Relaxed crystal structures

In2O3 (Pnma), relaxed in r2SCAN+rVV10:
{"group": "Pnma", "cell": {"a": 5.696, "b": 3.144, "c": 12.988}, "sites": [["In", "4c", 0.1955, 0.25, 0.1883], ["In", "4c", 0.2607, 0.25, 0.9477], ["O", "4c", 0.0186, 0.25, 0.4051], ["O", "4c", 0.1417, 0.25, 0.777], ["O", "4c", 0.3773, 0.25, 0.566]]}
